Relaxed structures from a DFT study of the fcc Rh(111) / 12.4 S atoms per nm² / fcc Rh(111) junction

They can include metastable forms and reference structures, such as a clean host or a free molecule. Learned potentials proposed many of the starting structures, and made any amorphous part.

The stack (Rh93S7), relaxed in r2SCAN under constraints:
100
Lattice="8.0623 0 0 -4.0312 6.9822 0 0 0 36" pbc="T T F"
Rh 0 1.552 6.5
Rh 2.687 1.552 6.5
Rh 5.375 1.552 6.5
Rh -1.344 3.879 6.5
Rh 1.344 3.879 6.5
Rh 4.031 3.879 6.5
Rh -2.687 6.206 6.5
Rh 0 6.206 6.5
Rh 2.687 6.206 6.5
Rh 1.344 0.776 8.694
Rh 4.031 0.776 8.694
Rh 6.719 0.776 8.694
Rh 0 3.103 8.694
Rh 2.687 3.103 8.694
Rh 5.375 3.103 8.694
Rh -1.344 5.431 8.694
Rh 1.344 5.431 8.694
Rh 4.031 5.431 8.694
Rh 0 0 10.87
Rh 2.687 0 10.853
Rh -1.342 2.332 10.871
Rh 1.344 2.329 10.857
Rh 4.03 2.329 10.86
Rh 0.005 4.659 10.869
Rh 2.686 4.65 10.87
Rh 5.373 4.656 10.872
Rh 1.352 6.981 10.864
Rh -0.001 6.205 13.048
Rh 0.002 1.562 13.067
Rh 2.68 1.553 13.054
Rh 5.377 1.553 13.057
Rh -1.34 3.858 13.081
Rh 1.333 3.881 13.076
Rh 4.041 3.878 13.072
Rh -2.689 6.205 13.06
Rh 2.689 6.208 13.062
Rh 4.025 0.748 15.215
Rh 6.725 0.793 15.24
Rh 2.679 3.086 15.213
Rh 1.332 5.459 15.228
Rh 1.346 0.734 15.25
Rh 5.347 3.101 15.318
Rh -1.344 5.403 15.251
Rh 4.045 5.467 15.25
Rh 0.026 3.102 15.387
S 4.273 3.071 17.315
S 1.034 3.088 17.433
S 6.627 0.653 17.485
Rh 2.662 1.462 17.485
Rh 2.671 4.743 17.454
S -1.456 5.433 17.533
Rh 0.591 6.546 17.532
Rh -3.413 6.61 17.689
Rh -1.478 2.985 17.839
Rh 0.698 2.899 19.678
Rh 7.1 0.723 19.846
Rh 4.36 2.111 19.802
Rh -1.307 4.926 19.792
Rh 1.554 5.541 19.823
Rh 1.755 0.474 20.006
Rh 4.194 5.279 19.992
S -0.142 6.92 20.268
S -1.571 2.779 20.405
S 2.754 3.637 20.425
Rh 0.293 1.367 22.271
Rh 2.925 1.39 22.321
Rh 5.647 1.397 22.25
Rh -1.09 3.733 22.345
Rh 1.577 3.713 22.303
Rh 4.275 3.74 22.302
Rh -2.456 6.051 22.277
Rh 0.255 6.082 22.297
Rh 2.956 6.088 22.266
Rh -1.073 2.172 24.508
Rh 1.602 2.177 24.498
Rh 4.305 2.174 24.482
Rh -2.425 4.505 24.507
Rh 0.263 4.513 24.514
Rh 2.942 4.51 24.504
Rh -3.769 6.826 24.482
Rh -1.085 6.819 24.506
Rh 1.612 6.828 24.483
Rh 1.608 0.625 26.662
Rh 4.296 0.625 26.662
Rh 6.983 0.625 26.662
Rh 0.265 2.952 26.662
Rh 2.952 2.952 26.662
Rh 5.64 2.952 26.662
Rh -1.079 5.28 26.662
Rh 1.608 5.28 26.662
Rh 4.296 5.28 26.662
Rh 0.265 1.401 28.856
Rh 2.952 1.401 28.856
Rh 5.64 1.401 28.856
Rh -1.079 3.728 28.856
Rh 1.608 3.728 28.856
Rh 4.296 3.728 28.856
Rh -2.423 6.055 28.856
Rh 0.265 6.055 28.856
Rh 2.952 6.055 28.856

The stack (Rh89S7), relaxed in r2SCAN under constraints:
96
Lattice="8.0623 0 0 -4.0312 6.9822 0 0 0 36" pbc="T T F"
Rh 0 1.552 6.5
Rh 2.687 1.552 6.5
Rh 5.375 1.552 6.5
Rh -1.344 3.879 6.5
Rh 1.344 3.879 6.5
Rh 4.031 3.879 6.5
Rh -2.687 6.206 6.5
Rh 0 6.206 6.5
Rh 2.687 6.206 6.5
Rh 1.344 0.776 8.694
Rh 4.031 0.776 8.694
Rh 6.719 0.776 8.694
Rh 0 3.103 8.694
Rh 2.687 3.103 8.694
Rh 5.375 3.103 8.694
Rh -1.344 5.431 8.694
Rh 1.344 5.431 8.694
Rh 4.031 5.431 8.694
Rh -1.336 2.328 10.845
Rh 4.012 2.314 10.809
Rh -2.675 4.661 10.848
Rh 2.683 4.653 10.847
Rh 1.347 2.33 10.89
Rh 0.009 4.656 10.855
Rh -4.03 6.981 10.853
Rh -1.34 6.978 10.893
Rh 1.336 6.978 10.857
Rh 5.318 1.56 12.989
Rh 4.041 3.83 12.973
Rh -1.336 3.876 13.035
Rh 0.047 1.549 13.148
Rh 2.675 1.534 13.146
Rh 1.333 3.868 13.144
Rh -0.016 6.18 13.149
Rh 2.661 6.219 13.14
Rh -2.669 6.214 13.18
S 3.976 5.241 14.684
S 6.586 1.069 14.755
S -0.135 4.544 14.872
Rh 4.197 0.858 15.317
Rh 2.938 3.176 15.292
Rh 1.398 0.805 15.483
Rh 5.954 3.162 15.598
Rh 0.541 3.278 16.76
Rh -0.955 5.697 16.753
Rh 6.581 0.68 16.939
Rh 4.095 5.304 16.871
S 4.312 0.475 17.488
S 2.685 3.502 17.471
S 0.847 0.479 17.613
S -1.698 3.652 17.723
Rh 3.624 2.058 19.075
Rh 0.945 2.071 19.295
Rh -1.731 6.711 19.283
Rh 6.34 2.074 19.379
Rh -0.331 4.42 19.383
Rh 2.314 4.427 19.445
Rh 4.999 4.39 19.385
Rh 1.009 6.709 19.436
Rh 3.635 6.703 19.402
Rh 0.981 0.524 21.584
Rh 3.652 0.535 21.561
Rh 6.355 0.53 21.607
Rh 2.321 2.835 21.567
Rh 4.991 2.842 21.575
Rh -0.356 2.856 21.582
Rh -1.704 5.191 21.582
Rh 0.971 5.179 21.628
Rh 3.667 5.18 21.61
Rh -0.368 1.302 23.781
Rh 2.319 1.297 23.76
Rh 5.001 1.299 23.778
Rh -1.716 3.625 23.777
Rh 0.973 3.62 23.788
Rh 3.662 3.62 23.777
Rh -3.055 5.951 23.78
Rh -0.376 5.956 23.789
Rh 2.319 5.954 23.815
Rh 0.974 2.074 25.951
Rh 3.662 2.074 25.951
Rh 6.349 2.074 25.951
Rh -0.369 4.402 25.951
Rh 2.318 4.402 25.951
Rh 5.006 4.402 25.951
Rh -1.713 6.729 25.951
Rh 0.974 6.729 25.951
Rh 3.662 6.729 25.951
Rh 0.974 0.523 28.145
Rh 3.662 0.523 28.145
Rh 6.349 0.523 28.145
Rh -0.369 2.85 28.145
Rh 2.318 2.85 28.145
Rh 5.006 2.85 28.145
Rh -1.713 5.178 28.145
Rh 0.974 5.178 28.145
Rh 3.662 5.178 28.145

The stack (Rh92S7), relaxed in r2SCAN under constraints:
99
Lattice="8.0623 0 0 -4.0312 6.9822 0 0 0 36" pbc="T T F"
Rh 0 1.552 6.5
Rh 2.687 1.552 6.5
Rh 5.375 1.552 6.5
Rh -1.344 3.879 6.5
Rh 1.344 3.879 6.5
Rh 4.031 3.879 6.5
Rh -2.687 6.206 6.5
Rh 0 6.206 6.5
Rh 2.687 6.206 6.5
Rh 1.344 0.776 8.694
Rh 4.031 0.776 8.694
Rh 6.719 0.776 8.694
Rh 0 3.103 8.694
Rh 2.687 3.103 8.694
Rh 5.375 3.103 8.694
Rh -1.344 5.431 8.694
Rh 1.344 5.431 8.694
Rh 4.031 5.431 8.694
Rh 2.679 0.005 10.861
Rh -1.342 2.332 10.863
Rh 1.344 2.326 10.87
Rh 4.032 2.328 10.864
Rh -2.684 4.659 10.867
Rh 0.001 4.657 10.859
Rh 2.688 4.65 10.872
Rh 1.342 6.981 10.864
Rh 4.029 6.971 10.855
Rh 4.034 3.876 13.049
Rh -0.011 6.202 13.048
Rh -0.011 1.544 13.057
Rh 5.362 1.541 13.067
Rh 2.682 1.558 13.063
Rh -1.336 3.871 13.063
Rh 1.35 3.868 13.051
Rh -2.702 6.212 13.079
Rh 2.682 6.199 13.07
Rh 1.3 5.433 15.204
Rh 1.346 0.78 15.275
Rh 4.029 0.764 15.284
Rh 6.692 0.793 15.304
Rh 0.016 3.076 15.269
Rh 2.714 3.095 15.297
Rh 5.44 3.059 15.253
Rh -1.359 5.436 15.26
Rh 4.045 5.467 15.29
S 4.232 3.857 16.943
S 0.404 4.247 17.131
S 2.842 0.492 17.201
S 6.706 0.443 17.513
Rh 2.43 5.169 17.605
Rh -3.291 6.669 17.735
Rh 1.72 2.444 17.772
Rh -1.73 4.196 17.778
Rh 4.09 3.476 19.182
Rh 3.276 0.729 19.442
Rh 6.09 1.374 19.48
Rh 0.441 4.182 19.917
Rh 0.582 1.163 20.043
S 2.19 2.692 20.144
S -1.807 3.523 20.075
Rh -2.316 5.668 20.073
Rh 3.087 5.913 20.062
S 0.906 6.434 20.234
Rh 5.823 2.696 22.107
Rh 4.45 0.357 22.182
Rh 3.104 2.708 22.17
Rh 1.775 0.34 22.261
Rh 7.177 0.4 22.269
Rh 0.414 2.674 22.307
Rh -0.92 5.023 22.301
Rh 1.792 5.024 22.273
Rh 4.434 5.03 22.277
Rh 3.132 1.148 24.434
Rh 5.793 1.152 24.436
Rh 4.465 3.454 24.432
Rh 0.443 1.145 24.464
Rh -0.918 3.465 24.46
Rh 1.781 3.472 24.456
Rh -2.257 5.786 24.46
Rh 0.429 5.8 24.462
Rh 3.109 5.803 24.453
Rh -0.913 1.919 26.614
Rh 1.775 1.919 26.614
Rh 4.462 1.919 26.614
Rh -2.256 4.247 26.614
Rh 0.431 4.247 26.614
Rh 3.119 4.247 26.614
Rh -3.6 6.574 26.614
Rh -0.913 6.574 26.614
Rh 1.775 6.574 26.614
Rh 1.775 0.368 28.808
Rh 4.462 0.368 28.808
Rh 7.15 0.368 28.808
Rh 0.431 2.695 28.808
Rh 3.119 2.695 28.808
Rh 5.806 2.695 28.808
Rh -0.913 5.022 28.808
Rh 1.775 5.022 28.808
Rh 4.462 5.022 28.808

One of the parted halves (Rh49S4), relaxed in r2SCAN with the first 18 atoms held:
53
Lattice="8.0623 0 0 -4.0312 6.9822 0 0 0 36" pbc="T T F"
Rh 0 1.552 6.5
Rh 2.687 1.552 6.5
Rh 5.375 1.552 6.5
Rh -1.344 3.879 6.5
Rh 1.344 3.879 6.5
Rh 4.031 3.879 6.5
Rh -2.687 6.206 6.5
Rh 0 6.206 6.5
Rh 2.687 6.206 6.5
Rh 1.344 0.776 8.694
Rh 4.031 0.776 8.694
Rh 6.719 0.776 8.694
Rh 0 3.103 8.694
Rh 2.687 3.103 8.694
Rh 5.375 3.103 8.694
Rh -1.344 5.431 8.694
Rh 1.344 5.431 8.694
Rh 4.031 5.431 8.694
Rh -1.346 6.98 10.844
Rh 0.002 0 10.859
Rh 1.342 2.327 10.859
Rh 4.034 2.326 10.862
Rh 6.716 2.328 10.897
Rh -2.681 4.646 10.852
Rh -0.003 4.653 10.885
Rh 2.69 4.654 10.873
Rh 1.339 6.98 10.858
Rh 2.691 1.552 13.048
Rh 4.043 3.865 13.047
Rh -2.683 6.203 13.037
Rh 2.684 6.235 13.042
Rh -0.019 1.575 13.099
Rh 5.383 1.57 13.111
Rh -1.333 3.879 13.134
Rh 1.336 3.865 13.06
Rh -0.008 6.214 13.055
Rh 1.335 5.441 15.133
Rh 4.022 5.443 15.122
Rh 1.339 0.754 15.17
Rh 2.708 3.083 15.19
Rh 4.03 0.784 15.262
Rh -1.35 5.491 15.304
Rh 6.702 0.795 15.356
Rh 5.362 3.122 15.379
Rh 0.011 3.122 15.472
Rh 1.727 2.016 17.357
S 4.857 3.991 17.398
Rh 2.706 4.693 17.398
S 6.665 0.015 17.482
Rh 0.375 6.221 17.468
Rh -3.09 6.279 17.476
S 0.506 3.903 17.577
S 2.712 0.335 18.435

One of the parted halves (Rh43S3), relaxed in r2SCAN with the first 18 atoms held:
46
Lattice="8.0623 0 0 -4.0312 6.9822 0 0 0 36" pbc="T T F"
Rh 2.29 0.62 26.487
Rh 4.978 0.62 26.487
Rh 7.665 0.62 26.487
Rh 0.947 2.947 26.487
Rh 3.634 2.947 26.487
Rh 6.322 2.947 26.487
Rh -0.397 5.275 26.487
Rh 2.29 5.275 26.487
Rh 4.978 5.275 26.487
Rh 0.947 1.396 28.681
Rh 3.634 1.396 28.681
Rh 6.322 1.396 28.681
Rh -0.397 3.723 28.681
Rh 2.29 3.723 28.681
Rh 4.978 3.723 28.681
Rh -1.741 6.05 28.681
Rh 0.947 6.05 28.681
Rh 3.634 6.05 28.681
S 4.456 0.003 19.106
S -0.936 2.808 19.101
S 3.36 3.718 19.098
Rh 4.979 2.176 19.781
Rh 1.372 2.938 19.876
Rh -0.614 4.917 19.878
Rh 2.092 5.65 19.877
Rh 2.427 0.497 19.963
Rh -0.356 0.805 19.962
Rh 4.805 5.221 19.964
Rh 0.991 1.415 22.11
Rh 3.669 1.393 22.135
Rh 6.31 1.426 22.135
Rh -0.373 3.703 22.149
Rh 4.959 3.698 22.135
Rh 2.299 3.753 22.148
Rh -1.744 6.003 22.111
Rh 0.918 6.042 22.149
Rh 3.597 6.079 22.111
Rh -0.395 2.168 24.32
Rh 2.288 2.17 24.317
Rh 4.979 2.17 24.308
Rh -1.739 4.503 24.317
Rh 0.947 4.499 24.33
Rh 3.636 4.502 24.321
Rh -3.084 6.827 24.302
Rh -0.4 6.827 24.321
Rh 2.294 6.823 24.317

One of the parted halves (Rh56S3), relaxed in r2SCAN with the first 18 atoms held:
59
Lattice="8.0623 0 0 -4.0312 6.9822 0 0 0 36" pbc="T T F"
Rh 0 1.552 6.5
Rh 2.687 1.552 6.5
Rh 5.375 1.552 6.5
Rh -1.344 3.879 6.5
Rh 1.344 3.879 6.5
Rh 4.031 3.879 6.5
Rh -2.687 6.206 6.5
Rh 0 6.206 6.5
Rh 2.687 6.206 6.5
Rh 1.344 0.776 8.694
Rh 4.031 0.776 8.694
Rh 6.719 0.776 8.694
Rh 0 3.103 8.694
Rh 2.687 3.103 8.694
Rh 5.375 3.103 8.694
Rh -1.344 5.431 8.694
Rh 1.344 5.431 8.694
Rh 4.031 5.431 8.694
Rh 1.339 2.328 10.852
Rh 4.031 2.329 10.876
Rh 6.716 2.33 10.869
Rh -2.689 4.656 10.856
Rh -0.001 4.658 10.87
Rh 2.687 4.657 10.86
Rh -1.343 6.981 10.871
Rh 1.344 6.981 10.866
Rh 4.028 6.981 10.872
Rh 0.001 1.546 13.066
Rh 2.675 1.565 13.063
Rh 5.37 1.558 13.084
Rh -1.347 3.886 13.076
Rh 1.347 3.876 13.062
Rh 4.034 3.884 13.059
Rh -2.682 6.212 13.07
Rh -0.005 6.205 13.091
Rh 2.695 6.202 13.087
Rh 4.016 0.784 15.22
Rh 0.007 3.105 15.217
Rh 1.349 5.416 15.244
Rh 1.337 0.751 15.289
Rh 6.739 0.774 15.258
Rh 2.703 3.107 15.273
Rh 5.377 3.109 15.268
Rh -1.331 5.43 15.289
Rh 4.03 5.438 15.287
Rh 5.344 0.016 17.317
Rh -1.349 2.343 17.388
Rh 1.361 2.323 17.356
Rh -2.683 4.661 17.421
Rh 4.054 2.369 17.496
Rh -0.019 4.634 17.538
Rh 2.71 4.628 17.543
Rh -1.336 6.976 17.522
Rh 0.04 0.005 17.642
S 4.117 0.82 19.156
S 1.372 4.564 19.405
Rh 0.035 2.687 19.519
Rh 2.157 6.714 19.669
S 0.234 0.519 19.847

One of the parted halves (Rh36S4), relaxed in r2SCAN with the first 18 atoms held:
40
Lattice="8.0623 0 0 -4.0312 6.9822 0 0 0 36" pbc="T T F"
Rh 2.29 0.62 26.487
Rh 4.978 0.62 26.487
Rh 7.665 0.62 26.487
Rh 0.947 2.947 26.487
Rh 3.634 2.947 26.487
Rh 6.322 2.947 26.487
Rh -0.397 5.275 26.487
Rh 2.29 5.275 26.487
Rh 4.978 5.275 26.487
Rh 0.947 1.396 28.681
Rh 3.634 1.396 28.681
Rh 6.322 1.396 28.681
Rh -0.397 3.723 28.681
Rh 2.29 3.723 28.681
Rh 4.978 3.723 28.681
Rh -1.741 6.05 28.681
Rh 0.947 6.05 28.681
Rh 3.634 6.05 28.681
S 7.424 0.742 20.418
S 3.897 4.342 20.423
S 0.716 4.556 20.442
S 2.525 0.541 20.456
Rh 0.963 1.394 21.903
Rh 2.278 3.707 21.894
Rh 3.626 6.036 21.906
Rh 3.682 1.372 22.146
Rh -0.433 3.718 22.131
Rh -1.721 6.032 22.118
Rh 0.939 6.039 22.106
Rh 6.275 1.406 22.156
Rh 5.033 3.678 22.171
Rh -0.394 2.168 24.326
Rh 2.285 2.184 24.293
Rh -1.745 4.498 24.334
Rh 0.953 4.494 24.338
Rh 3.627 4.497 24.317
Rh -3.089 6.825 24.31
Rh -0.399 6.825 24.348
Rh 2.292 6.816 24.317
Rh 4.97 2.182 24.352

One of the parted halves (Rh53S3), relaxed in r2SCAN with the first 18 atoms held:
56
Lattice="8.0623 0 0 -4.0312 6.9822 0 0 0 36" pbc="T T F"
Rh 0 1.552 6.5
Rh 2.687 1.552 6.5
Rh 5.375 1.552 6.5
Rh -1.344 3.879 6.5
Rh 1.344 3.879 6.5
Rh 4.031 3.879 6.5
Rh -2.687 6.206 6.5
Rh 0 6.206 6.5
Rh 2.687 6.206 6.5
Rh 1.344 0.776 8.694
Rh 4.031 0.776 8.694
Rh 6.719 0.776 8.694
Rh 0 3.103 8.694
Rh 2.687 3.103 8.694
Rh 5.375 3.103 8.694
Rh -1.344 5.431 8.694
Rh 1.344 5.431 8.694
Rh 4.031 5.431 8.694
Rh 2.684 0.002 10.87
Rh 8.058 0.002 10.873
Rh -1.339 2.327 10.865
Rh 1.347 2.327 10.865
Rh 4.037 2.323 10.871
Rh -0.002 4.655 10.862
Rh 2.689 4.652 10.865
Rh 5.371 4.655 10.871
Rh 1.346 6.978 10.865
Rh 5.38 1.55 13.042
Rh 2.681 1.547 13.073
Rh 0.008 1.56 13.082
Rh -1.344 3.885 13.051
Rh 1.347 3.878 13.073
Rh 4.032 3.888 13.074
Rh -2.71 6.221 13.106
Rh -0.005 6.205 13.052
Rh 2.685 6.197 13.082
Rh 4.08 0.782 15.233
Rh 6.751 0.758 15.222
Rh 2.681 3.107 15.231
Rh 5.395 3.058 15.234
Rh -1.371 5.446 15.217
Rh 1.338 0.794 15.298
Rh 0.005 3.132 15.256
Rh 1.321 5.413 15.256
Rh 4.014 5.427 15.299
Rh 5.616 1.412 17.436
Rh 2.826 1.532 17.424
Rh 4.119 3.771 17.423
Rh -1.422 3.963 17.411
Rh -0.11 6.235 17.409
Rh 0.325 2.1 17.638
Rh 2.378 5.651 17.637
Rh -3.034 6.41 17.661
S 2.065 3.464 18.473
S 7.218 0.488 18.731
S -1.483 5.515 19.006

One of the parted halves (Rh39S4), relaxed in r2SCAN with the first 18 atoms held:
43
Lattice="8.0623 0 0 -4.0312 6.9822 0 0 0 36" pbc="T T F"
Rh 2.29 0.62 26.487
Rh 4.978 0.62 26.487
Rh 7.665 0.62 26.487
Rh 0.947 2.947 26.487
Rh 3.634 2.947 26.487
Rh 6.322 2.947 26.487
Rh -0.397 5.275 26.487
Rh 2.29 5.275 26.487
Rh 4.978 5.275 26.487
Rh 0.947 1.396 28.681
Rh 3.634 1.396 28.681
Rh 6.322 1.396 28.681
Rh -0.397 3.723 28.681
Rh 2.29 3.723 28.681
Rh 4.978 3.723 28.681
Rh -1.741 6.05 28.681
Rh 0.947 6.05 28.681
Rh 3.634 6.05 28.681
S 0.312 2.02 19.877
S 4.254 2.047 19.931
S -2.109 5.281 19.943
Rh -1.743 3.045 19.99
Rh 0.866 4.197 20.027
Rh 3.871 4.302 19.968
S 2.266 6.002 20.093
Rh 0.927 1.415 21.983
Rh 3.631 1.408 21.997
Rh -1.759 6.066 22.018
Rh 0.925 6.062 22.029
Rh 3.599 6.073 22.053
Rh 6.318 1.438 22.168
Rh -0.399 3.746 22.237
Rh 2.297 3.719 22.195
Rh 4.977 3.728 22.272
Rh 2.288 2.144 24.293
Rh -0.386 2.156 24.329
Rh 4.964 2.153 24.337
Rh -1.737 4.516 24.346
Rh 0.951 4.497 24.345
Rh 3.627 4.502 24.347
Rh -3.081 6.831 24.277
Rh -0.403 6.826 24.269
Rh 2.288 6.826 24.306

One of the parted halves (Rh45S3), relaxed in r2SCAN with the first 18 atoms held:
48
Lattice="8.0623 0 0 -4.0312 6.9822 0 0 0 36" pbc="T T F"
Rh 0 1.552 6.5
Rh 2.687 1.552 6.5
Rh 5.375 1.552 6.5
Rh -1.344 3.879 6.5
Rh 1.344 3.879 6.5
Rh 4.031 3.879 6.5
Rh -2.687 6.206 6.5
Rh 0 6.206 6.5
Rh 2.687 6.206 6.5
Rh 1.344 0.776 8.694
Rh 4.031 0.776 8.694
Rh 6.719 0.776 8.694
Rh 0 3.103 8.694
Rh 2.687 3.103 8.694
Rh 5.375 3.103 8.694
Rh -1.344 5.431 8.694
Rh 1.344 5.431 8.694
Rh 4.031 5.431 8.694
Rh 1.343 2.326 10.865
Rh 4.032 2.326 10.867
Rh 6.718 2.326 10.867
Rh -2.687 4.654 10.864
Rh 0 4.653 10.867
Rh 2.687 4.653 10.867
Rh -4.031 6.981 10.866
Rh -1.344 6.981 10.867
Rh 1.344 6.981 10.865
Rh 5.375 1.553 13.024
Rh 1.344 3.88 13.024
Rh -2.687 6.208 13.024
Rh 0.001 1.551 13.081
Rh 2.687 1.551 13.082
Rh -1.344 3.879 13.081
Rh 4.032 3.879 13.081
Rh 0 6.206 13.081
Rh 2.687 6.206 13.081
Rh 1.344 0.795 15.271
Rh 4.017 0.77 15.274
Rh 6.733 0.77 15.274
Rh -0.015 3.097 15.273
Rh 2.702 3.097 15.274
Rh 5.375 3.122 15.271
Rh -1.329 5.425 15.273
Rh 1.344 5.45 15.271
Rh 4.017 5.425 15.272
S 5.375 1.555 16.882
S 1.343 3.882 16.881
S -2.687 6.209 16.881

One of the parted halves (Rh47S4), relaxed in r2SCAN with the first 18 atoms held:
51
Lattice="8.0623 0 0 -4.0312 6.9822 0 0 0 36" pbc="T T F"
Rh 2.29 0.62 26.487
Rh 4.978 0.62 26.487
Rh 7.665 0.62 26.487
Rh 0.947 2.947 26.487
Rh 3.634 2.947 26.487
Rh 6.322 2.947 26.487
Rh -0.397 5.275 26.487
Rh 2.29 5.275 26.487
Rh 4.978 5.275 26.487
Rh 0.947 1.396 28.681
Rh 3.634 1.396 28.681
Rh 6.322 1.396 28.681
Rh -0.397 3.723 28.681
Rh 2.29 3.723 28.681
Rh 4.978 3.723 28.681
Rh -1.741 6.05 28.681
Rh 0.947 6.05 28.681
Rh 3.634 6.05 28.681
S 4.28 0.636 17.732
S 0.685 0.607 17.79
Rh 2.5 1.999 17.796
Rh -1.506 6.234 17.781
S -0.662 3.937 18.193
S 3.365 4.286 18.19
Rh -0.36 0.627 19.791
Rh 5.028 0.611 19.834
Rh 0.919 2.965 19.78
Rh 4.95 5.242 19.777
Rh 6.312 2.929 19.905
Rh 2.279 5.282 19.904
Rh 3.652 2.906 19.992
Rh -0.387 5.31 19.993
Rh 2.287 0.61 20.082
Rh 0.933 1.425 22.116
Rh 6.334 1.394 22.083
Rh -0.392 3.72 22.139
Rh 2.277 3.726 22.125
Rh 4.982 3.727 22.107
Rh 0.963 6.063 22.118
Rh 3.634 6.066 22.083
Rh 3.652 1.382 22.154
Rh -1.753 6.036 22.15
Rh -0.399 2.172 24.324
Rh 2.291 2.173 24.31
Rh 4.98 2.176 24.316
Rh -1.742 4.493 24.334
Rh 0.948 4.502 24.304
Rh 3.633 4.501 24.304
Rh -3.092 6.83 24.306
Rh 2.297 6.826 24.315
Rh -0.404 6.819 24.351

One of the parted halves (Rh56S4), relaxed in r2SCAN with the first 18 atoms held:
60
Lattice="8.0623 0 0 -4.0312 6.9822 0 0 0 36" pbc="T T F"
Rh 0 1.552 6.5
Rh 2.687 1.552 6.5
Rh 5.375 1.552 6.5
Rh -1.344 3.879 6.5
Rh 1.344 3.879 6.5
Rh 4.031 3.879 6.5
Rh -2.687 6.206 6.5
Rh 0 6.206 6.5
Rh 2.687 6.206 6.5
Rh 1.344 0.776 8.694
Rh 4.031 0.776 8.694
Rh 6.719 0.776 8.694
Rh 0 3.103 8.694
Rh 2.687 3.103 8.694
Rh 5.375 3.103 8.694
Rh -1.344 5.431 8.694
Rh 1.344 5.431 8.694
Rh 4.031 5.431 8.694
Rh 2.686 4.655 10.849
Rh 1.345 2.326 10.868
Rh 4.029 2.326 10.879
Rh 6.718 2.323 10.857
Rh -0.002 4.655 10.874
Rh 5.37 4.656 10.864
Rh -1.344 6.979 10.87
Rh 1.343 6.981 10.867
Rh 4.03 6.98 10.87
Rh 2.692 6.213 13.049
Rh 0.007 1.55 13.079
Rh 2.687 1.553 13.101
Rh 5.367 1.557 13.078
Rh -1.349 3.873 13.051
Rh 1.345 3.874 13.056
Rh 4.016 3.89 13.064
Rh -2.681 6.203 13.078
Rh 0.001 6.208 13.084
Rh 6.732 0.752 15.241
Rh 0.031 3.108 15.235
Rh 5.348 3.112 15.237
Rh -1.337 5.431 15.248
Rh 1.341 0.781 15.286
Rh 4.043 0.788 15.277
Rh 2.706 3.105 15.281
Rh 1.359 5.428 15.25
Rh 4.046 5.444 15.285
Rh 6.699 2.353 17.267
Rh 2.695 4.717 17.443
Rh -1.351 6.948 17.379
Rh 1.286 2.338 17.535
Rh -2.659 4.638 17.488
Rh 0.001 4.685 17.459
Rh 1.339 6.947 17.473
Rh 4.049 2.305 17.719
Rh 4.04 6.946 17.66
S 2.523 3.357 19.187
S -1.256 4.011 19.226
S 5.052 1.01 19.436
Rh 2.5 1.119 19.636
Rh -0.767 1.748 19.596
S -3.425 6.924 19.864

One of the parted halves (Rh36S3), relaxed in r2SCAN with the first 18 atoms held:
39
Lattice="8.0623 0 0 -4.0312 6.9822 0 0 0 36" pbc="T T F"
Rh 2.29 0.62 26.487
Rh 4.978 0.62 26.487
Rh 7.665 0.62 26.487
Rh 0.947 2.947 26.487
Rh 3.634 2.947 26.487
Rh 6.322 2.947 26.487
Rh -0.397 5.275 26.487
Rh 2.29 5.275 26.487
Rh 4.978 5.275 26.487
Rh 0.947 1.396 28.681
Rh 3.634 1.396 28.681
Rh 6.322 1.396 28.681
Rh -0.397 3.723 28.681
Rh 2.29 3.723 28.681
Rh 4.978 3.723 28.681
Rh -1.741 6.05 28.681
Rh 0.947 6.05 28.681
Rh 3.634 6.05 28.681
S 2.293 0.805 20.449
S -1.738 4.255 20.47
S 2.294 6.791 20.483
Rh -1.738 6.036 21.902
Rh 0.949 1.418 22.114
Rh 3.638 1.417 22.114
Rh 6.325 1.382 22.097
Rh -0.349 3.69 22.117
Rh 4.934 3.689 22.115
Rh 0.961 6.019 22.108
Rh 3.624 6.019 22.109
Rh 2.293 3.728 22.17
Rh -0.411 2.166 24.315
Rh 4.995 2.165 24.315
Rh -1.739 4.495 24.338
Rh 0.943 4.497 24.321
Rh 3.641 4.496 24.322
Rh -3.081 6.82 24.302
Rh -0.398 6.821 24.302
Rh 2.292 2.162 24.352
Rh 2.292 6.822 24.357

One of the parted halves (Rh45S4), relaxed in r2SCAN with the first 18 atoms held:
49
Lattice="8.0623 0 0 -4.0312 6.9822 0 0 0 36" pbc="T T F"
Rh 0 1.552 6.5
Rh 2.687 1.552 6.5
Rh 5.375 1.552 6.5
Rh -1.344 3.879 6.5
Rh 1.344 3.879 6.5
Rh 4.031 3.879 6.5
Rh -2.687 6.206 6.5
Rh 0 6.206 6.5
Rh 2.687 6.206 6.5
Rh 1.344 0.776 8.694
Rh 4.031 0.776 8.694
Rh 6.719 0.776 8.694
Rh 0 3.103 8.694
Rh 2.687 3.103 8.694
Rh 5.375 3.103 8.694
Rh -1.344 5.431 8.694
Rh 1.344 5.431 8.694
Rh 4.031 5.431 8.694
Rh 5.37 4.648 10.826
Rh 0.01 4.657 10.834
Rh 0 0.002 10.856
Rh 2.693 0 10.872
Rh 1.348 2.332 10.873
Rh 4.027 2.323 10.867
Rh 6.719 2.322 10.86
Rh 2.687 4.647 10.888
Rh 1.342 6.981 10.881
Rh -0.002 1.553 13.035
Rh -1.333 3.891 13.009
Rh -2.682 6.207 13.036
Rh 5.375 1.541 13.072
Rh 2.696 1.552 13.081
Rh 1.356 3.902 13.103
Rh 4.028 3.879 13.061
Rh 0.012 6.21 13.074
Rh 2.682 6.201 13.054
Rh 1.333 0.754 15.249
Rh -0.05 3.085 15.218
Rh 5.431 3.117 15.212
Rh -1.397 5.386 15.197
Rh 4.079 5.431 15.241
Rh 6.727 0.767 15.27
Rh 4.045 0.763 15.468
Rh 2.672 3.105 15.464
Rh 1.362 5.41 15.486
S 1.112 2.253 16.908
S 2.925 6.262 16.933
S 4.276 2.457 16.954
S -0.261 6.046 16.951
